Relaxed crystal structures

TiCuH (P4/nmm), relaxed in r2SCAN:
{"group": "P4/nmm", "origin": 2, "cell": {"a": 2.995, "c": 6.818}, "sites": [["Cu", "2c", 0.25, 0.25, 0.092], ["Ti", "2c", 0.25, 0.25, 0.6762], ["H", "2b", 0.75, 0.25, 0.5]]}

Ti2Cu3Al (P63/mmc), no spin, relaxed in r2SCAN:
{"group": "P6_3/mmc", "cell": {"a": 4.938, "c": 7.85}, "sites": [["Ti", "4f", "1/3", "2/3", 0.0496], ["Al", "2a", 0, 0, 0], ["Cu", "6h", 0.8283, 0.6566, 0.25]]}

Ti2Cu3 (I4/mmm), relaxed in r2SCAN:
{"group": "I4/mmm", "cell": {"a": 3.099, "c": 14.207}, "sites": [["Cu", "2a", 0, 0, 0], ["Ti", "4e", 0, 0, 0.3952], ["Cu", "4e", 0, 0, 0.2062]]}

ScTiCu3Al (R3m), relaxed in r2SCAN:
{"group": "R3m", "cell": {"a": 5.026, "c": 12.15}, "sites": [["Al", "3a", 0, 0, 0], ["Sc", "3a", 0, 0, 0.3751], ["Ti", "3a", 0, 0, 0.6291], ["Cu", "9b", 0.4996, 0.5004, 0.5011]]}

ScTiCu3Al (R3m), no spin, relaxed in r2SCAN:
{"group": "R3m", "cell": {"a": 5.013, "c": 12.067}, "sites": [["Al", "3a", 0, 0, 0], ["Sc", "3a", 0, 0, 0.3755], ["Ti", "3a", 0, 0, 0.6307], ["Cu", "9b", 0.4992, 0.5008, 0.5008]]}

Ti2MoCu2 (I4/mmm), relaxed in r2SCAN:
{"group": "I4/mmm", "cell": {"a": 3.165, "c": 14.284}, "sites": [["Mo", "2a", 0, 0, 0], ["Ti", "4e", 0, 0, 0.3951], ["Cu", "4e", 0, 0, 0.2066]]}

Ti2FeCu2 (I4/mmm), relaxed in r2SCAN:
{"group": "I4/mmm", "cell": {"a": 3.073, "c": 14.024}, "sites": [["Fe", "2a", 0, 0, 0], ["Ti", "4e", 0, 0, 0.3986], ["Cu", "4e", 0, 0, 0.2054]]}

Ti2ReCu2 (I4/mmm), relaxed in r2SCAN:
{"group": "I4/mmm", "cell": {"a": 3.136, "c": 14.178}, "sites": [["Re", "2a", 0, 0, 0], ["Ti", "4e", 0, 0, 0.3952], ["Cu", "4e", 0, 0, 0.2062]]}

Ti2ReCu2H2 (I4mm), relaxed in r2SCAN:
{"group": "I4mm", "cell": {"a": 3.127, "c": 15.436}, "sites": [["Ti", "2a", 0, 0, 0], ["Ti", "2a", 0, 0, 0.2349], ["Re", "2a", 0, 0, 0.5961], ["Cu", "2a", 0, 0, 0.4066], ["Cu", "2a", 0, 0, 0.8307], ["H", "4b", 0, 0.5, 0.1627]]}
